Relaxed structures: Pbcm TlF(001) on P63/mmc MoTe2(0001)

2 cells of TlF(001) on 6 of MoTe2(0001), with [100] along [1-100]; the film is strained by +1.6% and −0.7% in the plane and −0.1% along its normal. The learned potential PET-MAD placed the film on the substrate, for up to three pairs of terminations. DFT then relaxed up to 6 Å on each side of the interface, with the rest of the substrate held and the rest of the film rigid, and the same atoms of each slab alone.

The interface (32 F, 24 Mo, 48 Te and 32 Tl atoms), relaxed in r2SCAN+rVV10:
136
Lattice="0 6.1415 0 -10.6375 0 0 0 0 60.48" pbc="T T F"
Te -8.87 1.024 7.258
Te -5.324 1.024 7.258
Te -1.778 1.024 7.258
Te -7.097 4.094 7.258
Te -3.551 4.094 7.258
Te -0.005 4.094 7.258
Mo -7.099 2.048 9.047
Mo -3.553 2.048 9.047
Mo -0.007 2.048 9.047
Mo -8.871 5.119 9.047
Mo -5.326 5.119 9.047
Mo -1.78 5.119 9.047
Te -8.87 1.024 10.841
Te -5.325 1.024 10.841
Te -1.779 1.024 10.841
Te -7.098 4.094 10.841
Te -3.552 4.094 10.841
Te -0.006 4.094 10.841
Te -7.092 2.047 14.319
Te -3.546 2.047 14.319
Te 0 2.047 14.319
Te -8.865 5.118 14.319
Te -5.319 5.118 14.319
Te -1.773 5.118 14.319
Mo -8.865 1.024 16.114
Mo -5.319 1.024 16.114
Mo -1.773 1.024 16.114
Mo -7.092 4.094 16.114
Mo -3.546 4.094 16.114
Mo 0 4.094 16.114
Te -7.092 2.047 17.91
Te -3.546 2.047 17.91
Te 0 2.047 17.91
Te -8.865 5.118 17.91
Te -5.319 5.118 17.91
Te -1.773 5.118 17.91
Te -8.865 1.024 21.439
Te -5.319 1.024 21.439
Te -1.773 1.024 21.439
Te -7.092 4.094 21.439
Te -3.546 4.094 21.439
Te 0 4.094 21.439
Mo -7.092 2.047 23.234
Mo -3.546 2.047 23.234
Mo 0 2.047 23.234
Mo -8.865 5.118 23.234
Mo -5.319 5.118 23.234
Mo -1.773 5.118 23.234
Te -8.865 1.024 25.029
Te -5.319 1.024 25.029
Te -1.773 1.024 25.029
Te -7.092 4.094 25.029
Te -3.546 4.094 25.029
Te 0 4.094 25.029
Te -7.094 2.094 28.526
Te -3.543 2.095 28.526
Te 0.001 2.09 28.533
Te -8.867 5.16 28.533
Te -5.321 5.166 28.524
Te -1.768 5.164 28.528
Mo -8.862 1.067 30.324
Mo -5.32 1.073 30.317
Mo -1.773 1.067 30.324
Mo -7.091 4.14 30.323
Mo -3.544 4.146 30.316
Mo -0.003 4.136 30.328
Te -10.636 2.081 32.118
Te -7.087 2.094 32.114
Te -3.55 2.105 32.104
Te -8.864 5.159 32.12
Te -5.314 5.172 32.108
Te -1.778 5.164 32.12
Tl -8.44 0.707 35.433
F -5.541 0.031 35.539
F -0.235 0.052 35.502
Tl -3.097 0.698 35.495
Tl -5.753 3.771 35.456
Tl -0.478 3.815 35.466
F -2.934 4.441 35.535
F -8.179 4.461 35.548
F -8.76 0.038 37.922
F -6.097 4.488 37.937
F -0.798 4.496 37.931
F -3.45 0.016 37.956
Tl -5.885 0.797 37.965
Tl -0.543 0.795 37.97
Tl -8.531 3.725 37.969
Tl -3.222 3.71 37.995
F -5.471 0.035 40.498
F -0.152 0.035 40.498
Tl -8.39 0.802 40.499
Tl -3.071 0.802 40.499
Tl -5.731 3.748 40.498
Tl -0.412 3.748 40.498
F -8.126 4.518 40.499
F -2.807 4.518 40.499
F -8.771 0.035 43.02
F -3.453 0.035 43.02
Tl -5.852 0.804 43.019
Tl -0.533 0.804 43.019
Tl -8.51 3.749 43.02
Tl -3.191 3.749 43.02
F -6.116 4.517 43.018
F -0.797 4.517 43.018
F -5.471 0.035 45.538
F -0.152 0.035 45.538
Tl -8.39 0.802 45.539
Tl -3.071 0.802 45.539
Tl -5.731 3.748 45.539
Tl -0.412 3.748 45.539
F -8.126 4.518 45.54
F -2.807 4.518 45.54
F -8.771 0.035 48.06
F -3.453 0.035 48.06
Tl -5.852 0.804 48.059
Tl -0.533 0.804 48.059
Tl -8.51 3.749 48.06
Tl -3.191 3.749 48.06
F -6.116 4.517 48.059
F -0.797 4.517 48.059
Tl -8.377 0.788 50.606
Tl -3.058 0.788 50.606
Tl -5.715 3.759 50.607
Tl -0.396 3.759 50.607
F -5.533 0.086 50.671
F -0.214 0.086 50.671
F -8.184 4.468 50.67
F -2.865 4.468 50.67
F -8.673 0.097 53.06
F -3.355 0.097 53.06
F -6.007 4.469 53.054
F -0.688 4.469 53.054
Tl -5.792 0.712 53.171
Tl -0.473 0.712 53.171
Tl -8.445 3.856 53.177
Tl -3.127 3.856 53.177

The strained slab of Pbcm TlF(001) alone (32 F and 32 Tl atoms), relaxed in r2SCAN+rVV10:
64
Lattice="0 6.1415 0 -10.6375 0 0 0 0 32" pbc="T T F"
Tl -8.467 0.748 7.111
Tl -3.15 0.755 7.11
Tl -5.808 3.895 7.099
Tl -0.488 3.889 7.099
F -5.583 0.131 7.221
F -0.259 0.126 7.22
F -8.242 4.511 7.218
F -2.918 4.517 7.216
F -8.729 0.125 9.619
F -3.405 0.13 9.617
F -6.066 4.511 9.613
F -0.745 4.508 9.61
Tl -5.879 0.836 9.674
Tl -0.564 0.832 9.675
Tl -8.536 3.797 9.668
Tl -3.217 3.802 9.669
F -5.48 0.077 12.222
F -0.162 0.077 12.222
Tl -8.399 0.845 12.223
Tl -3.081 0.845 12.223
Tl -5.74 3.79 12.223
Tl -0.422 3.79 12.223
F -8.135 4.56 12.224
F -2.816 4.56 12.224
F -8.781 0.077 14.744
F -3.462 0.077 14.744
Tl -5.862 0.846 14.743
Tl -0.543 0.846 14.743
Tl -8.52 3.791 14.744
Tl -3.201 3.791 14.744
F -6.125 4.559 14.743
F -0.807 4.559 14.743
F -5.48 0.077 17.263
F -0.162 0.077 17.263
Tl -8.399 0.845 17.264
Tl -3.081 0.845 17.264
Tl -5.74 3.79 17.263
Tl -0.422 3.79 17.263
F -8.135 4.56 17.264
F -2.816 4.56 17.264
F -8.781 0.077 19.785
F -3.462 0.077 19.785
Tl -5.862 0.846 19.784
Tl -0.543 0.846 19.784
Tl -8.52 3.791 19.785
Tl -3.201 3.791 19.785
F -6.125 4.559 19.783
F -0.807 4.559 19.783
Tl -8.387 0.83 22.33
Tl -3.068 0.83 22.33
Tl -5.725 3.801 22.332
Tl -0.406 3.801 22.332
F -5.542 0.128 22.395
F -0.224 0.128 22.395
F -8.193 4.51 22.395
F -2.874 4.51 22.395
F -8.683 0.139 24.785
F -3.364 0.139 24.785
F -6.016 4.511 24.778
F -0.698 4.511 24.778
Tl -5.802 0.754 24.895
Tl -0.483 0.754 24.895
Tl -8.455 3.898 24.901
Tl -3.136 3.898 24.901
